Relaxed structures from a DFT study of Zr on W's site beside an adatom of H in free-standing monolayer 2H-WS2

They can include metastable forms and reference structures, such as a clean host or a free molecule. Learned potentials proposed many of the starting structures, and made any amorphous part.

A slab (HS72W35Zr, charge +1), relaxed in HSE06:
109
Lattice="18.9535 0 0 -9.4768 16.4142 0 0 0 19" pbc="T T F"
S 3.174 1.832 7.329
S 6.327 1.824 7.325
S 9.472 1.825 7.325
S 12.622 1.827 7.333
S 15.785 1.83 7.344
S -0.006 1.963 7.299
S -1.594 4.62 7.321
S 1.595 4.601 7.326
S 4.743 4.566 7.325
S 7.897 4.559 7.323
S 11.049 4.558 7.325
S 14.202 4.568 7.324
S -3.164 7.309 7.322
S 0 7.314 7.322
S 3.16 7.307 7.321
S 6.316 7.29 7.325
S 9.472 7.29 7.325
S 12.632 7.293 7.322
S -4.729 10.02 7.322
S -1.576 10.033 7.322
S 1.575 10.031 7.324
S 4.725 10.015 7.328
S 7.893 10.017 7.333
S 11.056 10.015 7.325
S -6.272 12.723 7.321
S 6.269 12.714 7.323
S -3.141 12.757 7.322
S -0.002 12.762 7.324
S 3.14 12.755 7.332
S 9.477 12.755 7.345
S -7.778 15.426 7.297
S -4.694 15.495 7.326
S -1.568 15.497 7.321
S 1.559 15.498 7.328
S 4.668 15.486 7.323
S 7.791 15.441 7.396
Zr 0.081 0.043 8.877
W 3.214 0.001 8.885
W 9.47 0.001 8.887
W 4.747 2.741 8.884
W 7.898 2.739 8.885
W 11.044 2.737 8.887
W 14.204 2.748 8.889
W -1.592 2.822 8.885
W 1.607 2.781 8.885
W 0 5.502 8.884
W 3.17 5.497 8.885
W 6.321 5.47 8.885
W 9.473 5.469 8.885
W 12.627 5.475 8.884
W 15.776 5.494 8.885
W -1.58 8.217 8.884
W 1.58 8.214 8.886
W 4.735 8.2 8.887
W 7.893 8.196 8.888
W 11.055 8.198 8.885
W 14.212 8.205 8.884
W -3.15 10.936 8.884
W -0.001 10.942 8.886
W 3.148 10.931 8.89
W 6.298 10.912 8.895
W 9.482 10.927 8.889
W 12.646 10.915 8.885
W -7.827 13.624 8.885
W 7.825 13.567 8.897
W -4.711 13.663 8.884
W -1.573 13.675 8.886
W 1.564 13.674 8.89
W 4.712 13.663 8.895
W -3.131 16.41 8.885
W 3.122 16.412 8.895
W 6.186 16.408 8.897
S 3.175 1.833 10.439
S 6.326 1.825 10.443
S 9.469 1.826 10.447
S 12.618 1.834 10.448
S 15.783 1.844 10.436
S -1.593 4.62 10.448
S 1.595 4.601 10.442
S 4.743 4.566 10.443
S 7.897 4.559 10.446
S 11.049 4.561 10.445
S 14.201 4.573 10.447
S -3.164 7.31 10.446
S -0.001 7.314 10.447
S 6.316 7.287 10.448
S 9.474 7.288 10.445
S 12.633 7.293 10.445
S -4.728 10.019 10.446
S -1.577 10.032 10.448
S 1.572 10.029 10.45
S 7.897 10.011 10.448
S 11.061 10.012 10.447
S -6.272 12.724 10.449
S 9.489 12.747 10.435
S -3.143 12.756 10.447
S -0.005 12.76 10.45
S 7.791 15.441 10.391
S -4.694 15.495 10.443
S -0.005 1.962 10.471
S 3.158 7.305 10.45
S 4.72 10.008 10.453
S 6.261 12.707 10.471
S 3.134 12.752 10.451
S -7.777 15.428 10.472
S -1.57 15.497 10.45
S 1.551 15.497 10.453
S 4.659 15.483 10.47
H 7.521 15.283 11.703

A slab (HS72W35Zr, charge +1, net moment 2 μB), relaxed in HSE06:
109
Lattice="18.9535 0 0 -9.4768 16.4142 0 0 0 19" pbc="T T F"
S 3.164 1.82 7.741
S 6.327 1.826 7.724
S 9.48 1.822 7.713
S 12.63 1.822 7.713
S 15.802 1.818 7.732
S 0.005 1.938 7.7
S -1.592 4.613 7.701
S 1.595 4.612 7.703
S 4.75 4.563 7.714
S 7.901 4.558 7.713
S 11.057 4.558 7.711
S 14.212 4.559 7.711
S -3.163 7.311 7.709
S 0 7.317 7.709
S 3.163 7.31 7.709
S 6.321 7.296 7.71
S 9.479 7.289 7.711
S 12.634 7.293 7.711
S -4.733 10.026 7.717
S -1.583 10.039 7.714
S 1.574 10.038 7.711
S 4.731 10.025 7.71
S 7.896 10.021 7.719
S 11.059 10.022 7.722
S -6.31 12.743 7.741
S 6.301 12.739 7.724
S 9.481 12.749 7.742
S -3.161 12.767 7.733
S -0.005 12.765 7.717
S 3.145 12.757 7.715
S -7.776 15.44 7.735
S 7.796 15.446 7.697
S -4.698 15.492 7.735
S -1.573 15.498 7.722
S 1.567 15.498 7.716
S 4.691 15.481 7.712
W 3.247 0.001 9.309
W 6.343 0.004 9.29
W 9.477 0.001 9.278
W 12.616 0 9.276
W 4.745 2.743 9.282
W 7.909 2.736 9.276
W 11.056 2.735 9.273
W 14.213 2.733 9.272
W -1.587 2.82 9.27
W 1.597 2.819 9.274
W -3.169 5.493 9.269
W 0.002 5.497 9.269
W 3.174 5.492 9.27
W 6.324 5.478 9.272
W 9.479 5.469 9.271
W 12.636 5.471 9.27
W -1.582 8.218 9.271
W 1.58 8.221 9.27
W 4.74 8.208 9.271
W 7.9 8.197 9.273
W 11.056 8.197 9.275
W 14.213 8.205 9.273
W -3.157 10.938 9.282
W -0.003 10.944 9.276
W 3.153 10.936 9.274
W 6.303 10.921 9.278
W 9.474 10.921 9.287
W 12.649 10.915 9.287
W 7.881 13.632 9.291
W 11.062 13.616 9.317
W -4.732 13.669 9.301
W -1.573 13.675 9.285
W 1.57 13.673 9.277
W 4.717 13.662 9.279
W 6.244 16.379 9.279
Zr 9.487 16.379 9.263
S 6.334 1.838 10.841
S 9.484 1.826 10.837
S 12.631 1.826 10.834
S 15.801 1.825 10.814
S 3.165 1.852 10.837
S 0.007 1.953 10.846
S -1.591 4.615 10.837
S 1.593 4.618 10.838
S 4.75 4.575 10.834
S 7.903 4.563 10.832
S 11.058 4.56 10.83
S 14.212 4.561 10.829
S -3.162 7.307 10.833
S 0.001 7.314 10.83
S 3.162 7.31 10.831
S 6.32 7.295 10.832
S 9.478 7.286 10.833
S 12.635 7.288 10.833
S -4.727 10.013 10.844
S -1.577 10.031 10.838
S 1.576 10.033 10.836
S 4.728 10.02 10.837
S 7.888 10.009 10.837
S 11.058 10.006 10.842
S 6.29 12.731 10.841
S -3.146 12.756 10.848
S 0.001 12.761 10.842
S 3.143 12.754 10.838
S -1.56 15.5 10.845
S 1.569 15.499 10.837
S 4.688 15.483 10.844
S -6.293 12.707 10.863
S 9.458 12.722 10.858
S 7.789 15.44 10.869
S -4.668 15.495 10.868
S -7.668 15.364 11.009
H -8.838 16.073 11.303

A slab (HS72W35Zr, charge +1), relaxed in HSE06:
109
Lattice="18.9535 0 0 -9.4768 16.4142 0 0 0 19" pbc="T T F"
S 3.158 1.819 7.339
S 6.326 1.825 7.319
S 9.474 1.824 7.319
S 12.622 1.825 7.327
S 15.785 1.827 7.339
S 0.002 1.958 7.303
S -1.597 4.622 7.309
S 1.594 4.624 7.306
S 4.745 4.562 7.318
S 7.897 4.558 7.319
S 11.05 4.558 7.32
S 14.202 4.565 7.319
S -3.166 7.311 7.315
S -0.001 7.319 7.314
S 3.163 7.311 7.315
S 6.319 7.292 7.318
S 9.474 7.289 7.318
S 12.63 7.293 7.317
S -4.731 10.022 7.314
S -1.577 10.034 7.315
S 1.577 10.035 7.316
S 4.729 10.02 7.318
S 7.892 10.018 7.326
S 11.057 10.017 7.323
S -6.293 12.732 7.325
S 6.291 12.727 7.327
S 9.48 12.74 7.333
S -3.144 12.754 7.318
S 0 12.763 7.317
S 3.145 12.757 7.325
S -7.769 15.439 7.292
S -4.676 15.479 7.313
S -1.565 15.497 7.319
S 1.564 15.499 7.324
S 4.671 15.484 7.32
S 7.781 15.446 7.368
W 6.344 0 8.881
W 9.474 0.002 8.883
W 12.603 -0.001 8.891
W 4.743 2.736 8.878
W 7.9 2.735 8.88
W 11.045 2.737 8.882
W 14.204 2.745 8.884
W -1.592 2.828 8.876
W 1.592 2.833 8.875
W -0.001 5.504 8.875
W 3.172 5.495 8.876
W 6.318 5.472 8.878
W 9.473 5.47 8.879
W 12.629 5.475 8.878
W 15.777 5.496 8.877
W -1.582 8.219 8.876
W 1.58 8.218 8.877
W 4.739 8.205 8.879
W 7.896 8.195 8.881
W 11.053 8.196 8.879
W 14.211 8.208 8.877
W -6.302 10.917 8.881
W -3.154 10.934 8.878
W -0.001 10.942 8.878
W 3.152 10.933 8.882
W 6.298 10.914 8.888
W 9.478 10.922 8.887
W 7.871 13.586 8.898
W 11.079 13.63 8.887
W -4.713 13.66 8.881
W -1.571 13.671 8.88
W 1.568 13.673 8.884
W 4.715 13.662 8.889
Zr -9.421 16.406 8.863
W -6.226 16.375 8.881
W 6.193 16.402 8.89
S 3.156 1.822 10.417
S 6.324 1.827 10.439
S 9.471 1.826 10.444
S 12.619 1.834 10.445
S 15.788 1.842 10.427
S 0.002 1.957 10.443
S -1.594 4.621 10.443
S 1.593 4.623 10.444
S 4.743 4.563 10.436
S 7.896 4.559 10.438
S 11.05 4.562 10.439
S 14.203 4.572 10.44
S -3.165 7.311 10.438
S -0.002 7.318 10.437
S 3.161 7.309 10.439
S 6.317 7.289 10.44
S 9.475 7.287 10.441
S 12.632 7.293 10.439
S -4.728 10.019 10.443
S -1.577 10.032 10.44
S 1.574 10.031 10.442
S 4.723 10.012 10.447
S 7.893 10.009 10.444
S 11.063 10.011 10.44
S -6.289 12.73 10.44
S 9.494 12.729 10.448
S -3.143 12.752 10.442
S -0.003 12.759 10.444
S 3.139 12.751 10.445
S 7.79 15.437 10.407
S -4.676 15.479 10.448
S -1.567 15.496 10.443
S 1.555 15.496 10.448
S 6.279 12.714 10.455
S -7.774 15.442 10.468
S 4.663 15.479 10.464
H 7.475 15.288 11.708

A slab (HS72W35Zr, net moment 1 μB), relaxed in HSE06:
109
Lattice="18.9535 0 0 -9.4768 16.4142 0 0 0 19" pbc="T T F"
S 3.15 1.818 7.348
S 6.322 1.825 7.327
S 9.475 1.824 7.329
S 12.625 1.824 7.337
S 15.777 1.833 7.343
S 0.007 1.951 7.3
S -1.596 4.595 7.33
S 1.589 4.622 7.317
S 4.742 4.562 7.326
S 7.896 4.559 7.329
S 11.051 4.559 7.33
S 14.205 4.565 7.333
S -3.164 7.306 7.324
S -0.004 7.314 7.324
S 3.161 7.311 7.326
S 6.318 7.293 7.329
S 9.474 7.29 7.33
S 12.632 7.292 7.33
S -4.731 10.021 7.324
S -1.577 10.032 7.324
S 1.577 10.034 7.325
S 4.73 10.023 7.329
S 7.892 10.021 7.337
S 11.056 10.019 7.333
S -6.295 12.734 7.33
S 6.292 12.733 7.334
S 9.477 12.746 7.343
S -3.144 12.753 7.324
S 0.002 12.762 7.325
S 3.149 12.76 7.332
S -7.783 15.444 7.3
S 7.792 15.441 7.34
S -4.679 15.479 7.317
S -1.565 15.496 7.326
S 1.569 15.498 7.33
S 4.696 15.496 7.334
Zr 0.012 0.006 8.871
W 9.476 -0.001 8.889
W 15.711 0.013 8.902
W 4.739 2.736 8.884
W 7.897 2.734 8.887
W 11.047 2.738 8.891
W 14.202 2.743 8.896
W -1.604 2.778 8.892
W 1.581 2.83 8.884
W -3.171 5.495 8.888
W -0.002 5.501 8.886
W 3.169 5.493 8.885
W 6.317 5.471 8.887
W 9.474 5.469 8.889
W 12.628 5.473 8.89
W -4.739 8.206 8.887
W -1.583 8.215 8.886
W 1.577 8.217 8.886
W 4.738 8.207 8.889
W 7.895 8.198 8.891
W 11.054 8.199 8.89
W -6.303 10.92 8.888
W -3.153 10.935 8.886
W 0 10.942 8.886
W 3.151 10.936 8.89
W 6.299 10.919 8.897
W 9.477 10.927 8.896
W -7.872 13.635 8.892
W 7.867 13.599 8.902
W -4.714 13.661 8.886
W -1.571 13.671 8.886
W 1.57 13.674 8.89
W 4.718 13.666 8.894
W -6.234 16.368 8.884
W -3.134 16.412 8.885
W 3.13 16.41 8.897
S 3.15 1.818 10.419
S 6.319 1.824 10.444
S 9.471 1.824 10.449
S -1.593 4.599 10.446
S 4.74 4.56 10.444
S 7.894 4.557 10.446
S 11.05 4.561 10.449
S 14.206 4.572 10.449
S -3.162 7.308 10.45
S -0.004 7.314 10.447
S 3.159 7.308 10.447
S 6.315 7.29 10.449
S 9.475 7.288 10.449
S 12.633 7.294 10.447
S -4.728 10.021 10.449
S -1.577 10.032 10.447
S 1.573 10.032 10.449
S 11.063 10.016 10.449
S -6.29 12.734 10.447
S -3.144 12.753 10.447
S -0.002 12.76 10.449
S 7.795 15.443 10.436
S -1.568 15.495 10.447
S 12.619 1.828 10.453
S 15.779 1.849 10.452
S 0.009 1.95 10.465
S 1.589 4.62 10.452
S 4.723 10.017 10.454
S 7.893 10.014 10.453
S 6.28 12.724 10.462
S 9.49 12.74 10.451
S 3.142 12.757 10.451
S -7.783 15.446 10.466
S -4.681 15.48 10.452
S 1.56 15.495 10.454
S 4.683 15.491 10.462
H 7.391 15.209 11.7

A slab (HS72W35Zr, net moment 1 μB), relaxed in HSE06:
109
Lattice="18.9535 0 0 -9.4768 16.4142 0 0 0 19" pbc="T T F"
S 3.174 1.827 7.746
S 6.327 1.824 7.731
S 9.478 1.823 7.722
S 12.634 1.824 7.72
S 15.809 1.816 7.743
S -0.001 1.935 7.703
S -1.586 4.614 7.713
S 1.596 4.59 7.726
S 4.746 4.563 7.727
S 7.902 4.559 7.721
S 11.059 4.558 7.721
S 14.214 4.561 7.72
S -3.162 7.31 7.721
S 0.001 7.313 7.72
S 3.161 7.306 7.717
S 6.32 7.293 7.721
S 9.479 7.291 7.721
S 12.636 7.294 7.722
S -4.734 10.029 7.727
S -1.583 10.039 7.723
S 1.573 10.034 7.719
S 4.73 10.023 7.717
S 7.898 10.022 7.727
S 11.06 10.023 7.731
S -6.31 12.748 7.75
S 6.3 12.737 7.725
S -3.165 12.77 7.739
S -0.009 12.765 7.723
S 3.144 12.756 7.719
S 9.482 12.752 7.746
S -7.785 15.438 7.725
S 7.801 15.448 7.702
S -4.718 15.504 7.749
S -1.576 15.499 7.727
S 1.565 15.497 7.721
S 4.688 15.48 7.712
W 3.21 0.023 9.319
W 6.343 0.002 9.296
W 9.476 0 9.283
W 4.754 2.744 9.294
W 7.906 2.74 9.283
W 11.057 2.734 9.279
W 14.217 2.734 9.278
W -1.578 2.823 9.281
W 1.611 2.776 9.292
W -3.167 5.49 9.28
W 0.003 5.497 9.281
W 3.17 5.495 9.282
W 6.326 5.474 9.281
W 9.48 5.469 9.279
W 12.638 5.471 9.279
W -4.739 8.208 9.283
W -1.58 8.218 9.281
W 1.581 8.216 9.279
W 4.738 8.207 9.279
W 7.899 8.199 9.28
W 11.057 8.198 9.284
W -3.157 10.941 9.29
W -0.003 10.944 9.282
W 3.152 10.936 9.279
W 6.302 10.921 9.282
W 9.477 10.925 9.293
W 12.646 10.92 9.296
W 7.878 13.631 9.291
W 11.061 13.623 9.319
W -4.732 13.675 9.307
W -1.577 13.677 9.29
W 1.569 13.673 9.281
W 4.717 13.662 9.28
Zr -9.442 16.395 9.27
W 3.138 16.412 9.279
W 6.243 16.369 9.28
S 6.338 1.833 10.85
S 9.483 1.826 10.841
S 12.635 1.825 10.837
S 15.806 1.817 10.815
S -1.587 4.615 10.848
S 1.595 4.6 10.843
S 4.749 4.575 10.842
S 7.904 4.563 10.84
S 11.059 4.558 10.837
S 14.214 4.56 10.837
S -3.16 7.307 10.841
S 0.002 7.314 10.841
S 3.162 7.31 10.842
S 6.319 7.294 10.839
S 9.477 7.287 10.84
S 12.637 7.289 10.841
S -1.576 10.033 10.846
S 1.576 10.033 10.841
S 4.727 10.021 10.842
S 7.888 10.014 10.842
S 11.058 10.009 10.85
S 6.29 12.733 10.843
S -0.001 12.763 10.845
S 3.144 12.755 10.84
S 1.569 15.497 10.84
S 4.686 15.481 10.847
S 0.001 1.947 10.866
S 3.181 1.859 10.86
S -4.728 10.017 10.851
S -6.295 12.717 10.867
S 9.457 12.73 10.86
S -3.149 12.761 10.855
S 7.791 15.44 10.865
S -4.683 15.507 10.867
S -1.562 15.5 10.851
S -7.678 15.376 11.015
H -8.866 16.068 11.298

A slab (HS72W35Zr, charge +2, net moment 1 μB), relaxed in HSE06:
109
Lattice="18.9535 0 0 -9.4768 16.4142 0 0 0 19" pbc="T T F"
S 3.159 1.826 7.326
S 6.328 1.826 7.309
S 9.474 1.823 7.309
S 12.62 1.826 7.32
S 15.785 1.83 7.331
S 0.002 1.969 7.289
S -1.598 4.62 7.303
S 1.595 4.624 7.301
S 4.746 4.564 7.31
S 7.897 4.559 7.31
S 11.05 4.558 7.311
S 14.2 4.565 7.312
S -3.165 7.308 7.307
S -0.001 7.316 7.309
S 3.163 7.311 7.309
S 6.318 7.291 7.309
S 9.472 7.288 7.312
S 12.63 7.292 7.306
S -4.729 10.016 7.307
S -1.575 10.032 7.306
S 1.577 10.033 7.309
S 4.727 10.016 7.316
S 7.892 10.015 7.32
S 11.056 10.013 7.311
S -6.274 12.719 7.304
S 6.271 12.713 7.315
S -3.138 12.753 7.308
S 0.001 12.76 7.309
S 3.142 12.756 7.321
S 9.475 12.752 7.332
S -7.772 15.431 7.291
S -4.675 15.482 7.3
S -1.564 15.497 7.308
S 1.564 15.498 7.315
S 4.672 15.486 7.313
S 7.782 15.435 7.383
Zr 0.054 0.038 8.857
W 6.345 -0.001 8.87
W 9.473 0.002 8.874
W 12.602 -0.001 8.884
W 4.743 2.736 8.869
W 7.901 2.735 8.871
W 11.042 2.736 8.875
W 14.203 2.745 8.878
W -1.599 2.825 8.872
W 1.599 2.831 8.869
W -0.002 5.5 8.87
W 3.173 5.495 8.871
W 6.32 5.474 8.871
W 9.473 5.467 8.871
W 12.626 5.477 8.871
W 15.776 5.493 8.871
W -1.583 8.219 8.87
W 1.58 8.218 8.872
W 4.74 8.199 8.875
W 7.892 8.194 8.875
W 11.056 8.196 8.871
W 14.211 8.202 8.87
W -3.15 10.932 8.87
W -0.001 10.94 8.873
W 3.149 10.931 8.878
W 6.3 10.911 8.885
W 9.48 10.925 8.877
W 12.647 10.913 8.871
W -7.827 13.616 8.871
W 7.828 13.564 8.891
W -4.712 13.661 8.869
W -1.568 13.672 8.872
W 1.564 13.674 8.878
W 4.714 13.664 8.886
W -6.226 16.38 8.869
W 6.186 16.411 8.891
S 3.159 1.826 10.411
S 6.326 1.826 10.43
S 9.47 1.825 10.437
S 12.616 1.835 10.438
S 15.785 1.849 10.428
S 0.003 1.966 10.449
S -1.596 4.621 10.438
S 1.595 4.622 10.438
S 4.746 4.562 10.43
S 7.896 4.558 10.432
S 11.049 4.562 10.433
S 14.2 4.572 10.433
S -3.165 7.309 10.433
S -0.003 7.315 10.432
S 3.16 7.307 10.436
S 6.318 7.287 10.438
S 9.475 7.285 10.433
S 12.632 7.293 10.434
S -4.728 10.016 10.432
S -1.578 10.031 10.435
S 1.572 10.029 10.439
S 4.721 10.007 10.442
S 7.898 10.007 10.438
S 11.062 10.01 10.434
S -6.272 12.72 10.437
S 9.492 12.742 10.427
S -3.14 12.752 10.432
S -0.004 12.758 10.439
S 3.134 12.752 10.441
S -7.774 15.434 10.445
S 7.784 15.438 10.392
S -4.677 15.482 10.438
S -1.568 15.496 10.435
S 1.553 15.497 10.442
S 6.262 12.704 10.463
S 4.658 15.483 10.463
H 7.54 15.295 11.711

A slab (HS72W35Zr, charge -1), relaxed in r2SCAN+rVV10:
109
Lattice="19.0199 0 0 -9.5099 16.4717 0 0 0 19" pbc="T T F"
S 6.343 1.829 7.343
S 9.509 1.83 7.343
S 12.674 1.83 7.35
S -0.001 1.942 7.306
S -1.595 4.607 7.347
S 1.593 4.608 7.342
S 4.756 4.577 7.343
S 7.925 4.574 7.343
S 11.092 4.574 7.346
S 14.26 4.578 7.349
S -3.172 7.329 7.342
S -0.001 7.332 7.34
S 3.17 7.33 7.339
S 6.34 7.319 7.344
S 9.509 7.318 7.346
S 12.679 7.319 7.346
S -4.748 10.059 7.342
S -1.583 10.066 7.339
S 1.582 10.066 7.338
S 4.747 10.057 7.341
S 7.923 10.06 7.35
S 11.096 10.059 7.349
S -6.317 12.785 7.347
S -3.16 12.803 7.34
S -0.001 12.807 7.338
S 3.159 12.804 7.341
S 6.316 12.781 7.339
S -7.827 15.498 7.306
S -4.722 15.546 7.342
S 4.718 15.549 7.339
S 7.839 15.506 7.347
S -1.576 15.551 7.339
S 1.574 15.553 7.341
S 3.171 1.829 7.355
S 15.845 1.839 7.36
S 9.516 12.801 7.361
Zr 0.047 0.026 8.914
W 15.773 0.002 8.913
W 4.758 2.746 8.906
W 7.925 2.744 8.905
W 11.089 2.745 8.909
W 14.258 2.749 8.914
W -1.601 2.79 8.915
W 1.599 2.792 8.909
W -3.177 5.511 8.909
W 0.001 5.513 8.907
W 3.175 5.51 8.905
W 6.34 5.49 8.905
W 9.508 5.488 8.907
W 12.675 5.491 8.909
W -4.753 8.236 8.908
W -1.585 8.243 8.905
W 1.584 8.243 8.904
W 4.752 8.234 8.906
W 7.923 8.23 8.909
W 11.094 8.23 8.909
W -6.325 10.964 8.91
W -3.163 10.976 8.905
W 0 10.98 8.903
W 3.162 10.975 8.905
W 6.323 10.962 8.911
W 9.511 10.971 8.914
W -7.894 13.689 8.915
W -4.734 13.714 8.908
W -1.578 13.721 8.904
W 1.576 13.721 8.905
W 4.735 13.714 8.906
W 7.889 13.657 8.913
W -6.292 16.459 8.91
W -3.15 16.465 8.905
W -0.002 16.468 8.905
W 3.146 16.465 8.911
S 7.836 15.504 10.447
S 3.175 1.832 10.462
S 6.344 1.829 10.467
S 9.506 1.828 10.469
S 12.668 1.83 10.473
S 15.843 1.847 10.472
S 0.004 1.954 10.517
S -1.594 4.614 10.474
S 1.596 4.612 10.472
S 4.756 4.578 10.467
S 7.923 4.573 10.468
S 11.091 4.575 10.471
S 14.259 4.584 10.472
S -3.17 7.333 10.473
S 0 7.335 10.471
S 3.169 7.33 10.47
S 6.337 7.317 10.469
S 9.508 7.316 10.471
S 12.68 7.32 10.471
S -4.744 10.058 10.473
S -1.581 10.067 10.47
S 1.58 10.067 10.469
S 4.741 10.054 10.472
S 7.92 10.054 10.473
S 11.1 10.055 10.472
S -6.31 12.783 10.474
S -3.156 12.803 10.471
S -0.001 12.806 10.469
S 3.155 12.802 10.469
S 6.304 12.775 10.479
S 9.522 12.795 10.472
S -7.814 15.497 10.518
S -4.717 15.546 10.472
S -1.577 15.55 10.47
S 1.568 15.549 10.472
S 4.706 15.542 10.479
H 7.379 15.24 11.694

A slab (HS72W35Zr, charge -1), relaxed in r2SCAN+rVV10:
109
Lattice="19.0199 0 0 -9.5099 16.4717 0 0 0 19" pbc="T T F"
S -0.006 1.937 7.717
S -7.835 15.496 7.717
S 3.167 1.828 7.765
S 6.341 1.828 7.754
S 9.509 1.828 7.755
S 12.675 1.829 7.763
S 15.845 1.83 7.78
S -1.597 4.604 7.759
S 1.591 4.603 7.753
S 4.754 4.576 7.754
S 7.923 4.573 7.753
S 11.092 4.574 7.755
S 14.26 4.576 7.76
S -3.171 7.33 7.753
S 0 7.332 7.753
S 3.17 7.33 7.751
S 6.338 7.319 7.755
S 9.508 7.318 7.755
S 12.679 7.319 7.755
S -4.747 10.059 7.753
S -1.58 10.068 7.752
S 1.586 10.07 7.754
S 4.749 10.062 7.758
S 7.923 10.061 7.762
S 11.094 10.06 7.76
S -6.321 12.785 7.759
S -3.159 12.805 7.753
S 0.005 12.809 7.755
S 3.171 12.811 7.766
S 6.329 12.792 7.772
S 9.508 12.805 7.78
S -4.727 15.547 7.753
S 7.823 15.497 7.751
S -1.576 15.551 7.752
S 1.58 15.552 7.758
S 4.734 15.555 7.772
Zr 0.004 0.002 9.306
W 15.802 0.008 9.347
W 4.756 2.745 9.316
W 7.924 2.744 9.315
W 11.089 2.746 9.32
W -1.606 2.786 9.327
W 1.595 2.784 9.319
W 14.255 2.75 9.329
W -3.178 5.51 9.32
W -0.001 5.511 9.319
W 3.174 5.507 9.316
W 6.339 5.489 9.315
W 9.507 5.488 9.316
W 12.675 5.492 9.318
W -4.753 8.236 9.317
W -1.584 8.243 9.317
W 1.585 8.243 9.317
W 4.752 8.234 9.318
W 7.923 8.229 9.319
W 11.094 8.23 9.318
W -6.326 10.963 9.32
W -3.162 10.977 9.317
W 0.002 10.981 9.318
W 3.166 10.978 9.323
W 6.328 10.961 9.328
W 9.51 10.969 9.329
W -7.899 13.687 9.327
W -4.737 13.714 9.319
W -1.578 13.722 9.317
W 1.581 13.723 9.323
W 4.746 13.72 9.336
W 7.908 13.679 9.347
W -6.301 16.46 9.319
W -3.153 16.465 9.316
W -0.002 16.468 9.319
W 3.148 16.47 9.329
S 3.173 1.831 10.873
S 6.342 1.829 10.877
S 9.504 1.83 10.88
S 12.665 1.835 10.888
S -0.003 1.948 10.923
S 15.837 1.855 10.895
S -1.596 4.613 10.885
S 1.594 4.607 10.882
S 4.755 4.577 10.877
S 7.922 4.573 10.878
S 11.09 4.576 10.88
S 14.257 4.587 10.884
S -3.17 7.333 10.883
S 0 7.334 10.882
S 3.169 7.328 10.882
S 6.338 7.315 10.88
S 9.509 7.314 10.88
S 12.679 7.32 10.88
S 7.923 10.05 10.888
S -4.744 10.058 10.883
S -1.581 10.067 10.882
S 1.582 10.066 10.884
S 4.744 10.053 10.888
S 11.101 10.053 10.884
S -6.312 12.782 10.885
S -3.158 12.804 10.882
S 0 12.807 10.884
S 3.159 12.804 10.891
S 6.314 12.767 10.903
S 9.525 12.786 10.895
S -7.823 15.493 10.923
S -4.723 15.548 10.882
S -1.578 15.551 10.882
S 1.569 15.552 10.888
S 4.705 15.555 10.903
S 7.734 15.445 11.032
H 8.955 16.15 11.283

A slab (HS72W35Zr, charge -1), relaxed in HSE06:
109
Lattice="18.9535 0 0 -9.4768 16.4142 0 0 0 19" pbc="T T F"
S 6.321 1.823 7.346
S 9.475 1.824 7.346
S -0.001 1.936 7.309
S -1.59 4.59 7.35
S 1.587 4.59 7.345
S 4.739 4.561 7.346
S 7.896 4.559 7.346
S 11.053 4.559 7.348
S -3.161 7.304 7.344
S -0.002 7.306 7.343
S 3.158 7.304 7.342
S 6.317 7.293 7.346
S 9.475 7.293 7.348
S 12.634 7.294 7.348
S -4.732 10.024 7.344
S -1.578 10.032 7.342
S 1.576 10.031 7.341
S 4.73 10.023 7.344
S 6.295 12.738 7.342
S -3.149 12.759 7.343
S -0.001 12.763 7.341
S 3.148 12.76 7.343
S -7.798 15.444 7.308
S -4.706 15.493 7.344
S -1.572 15.497 7.341
S 1.568 15.499 7.343
S 4.702 15.497 7.342
S 3.16 1.823 7.358
S 12.629 1.824 7.352
S 15.788 1.835 7.363
S 14.209 4.564 7.351
S 7.894 10.025 7.352
S 11.057 10.024 7.352
S -6.296 12.742 7.35
S 9.484 12.756 7.364
S 7.813 15.453 7.351
Zr 0.049 0.027 8.911
W 15.717 0.005 8.911
W 4.742 2.737 8.904
W 7.897 2.735 8.903
W 11.05 2.736 8.906
W 14.206 2.742 8.911
W -1.598 2.78 8.913
W 1.594 2.781 8.908
W -3.167 5.492 8.907
W 0 5.494 8.905
W 3.163 5.49 8.903
W 6.317 5.471 8.904
W 9.474 5.47 8.905
W 12.63 5.473 8.906
W -4.737 8.208 8.905
W -1.58 8.215 8.903
W 1.578 8.214 8.902
W 4.734 8.206 8.903
W 7.895 8.201 8.907
W 11.055 8.202 8.907
W -6.304 10.926 8.908
W -3.152 10.938 8.903
W 0 10.942 8.901
W 3.151 10.937 8.902
W 6.3 10.925 8.909
W 9.477 10.932 8.912
W -7.868 13.64 8.914
W 7.864 13.609 8.912
W -4.718 13.667 8.906
W -1.573 13.673 8.902
W 1.571 13.674 8.902
W 4.719 13.668 8.903
W -6.269 16.403 8.908
W -3.139 16.408 8.903
W -0.003 16.411 8.903
W 3.134 16.408 8.908
S 7.812 15.452 10.438
S 3.165 1.826 10.455
S 6.322 1.823 10.461
S 9.472 1.822 10.462
S 12.623 1.825 10.465
S 15.785 1.844 10.464
S 0.004 1.947 10.51
S -1.589 4.597 10.467
S 1.589 4.595 10.465
S 4.739 4.562 10.461
S 7.895 4.558 10.462
S 11.051 4.56 10.463
S 14.208 4.569 10.465
S -3.16 7.308 10.466
S 0 7.31 10.464
S 3.157 7.304 10.463
S 6.314 7.292 10.462
S 9.474 7.291 10.464
S 12.635 7.295 10.464
S -4.728 10.024 10.466
S -1.576 10.033 10.462
S 1.575 10.032 10.462
S 4.723 10.019 10.465
S 7.891 10.019 10.466
S 11.061 10.02 10.465
S -6.289 12.739 10.468
S 6.282 12.731 10.472
S 9.49 12.749 10.465
S -3.146 12.759 10.464
S -0.001 12.762 10.462
S 3.144 12.758 10.461
S -7.786 15.443 10.511
S -4.701 15.493 10.466
S -1.571 15.496 10.463
S 1.562 15.495 10.464
S 4.689 15.49 10.471
H 7.385 15.199 11.692
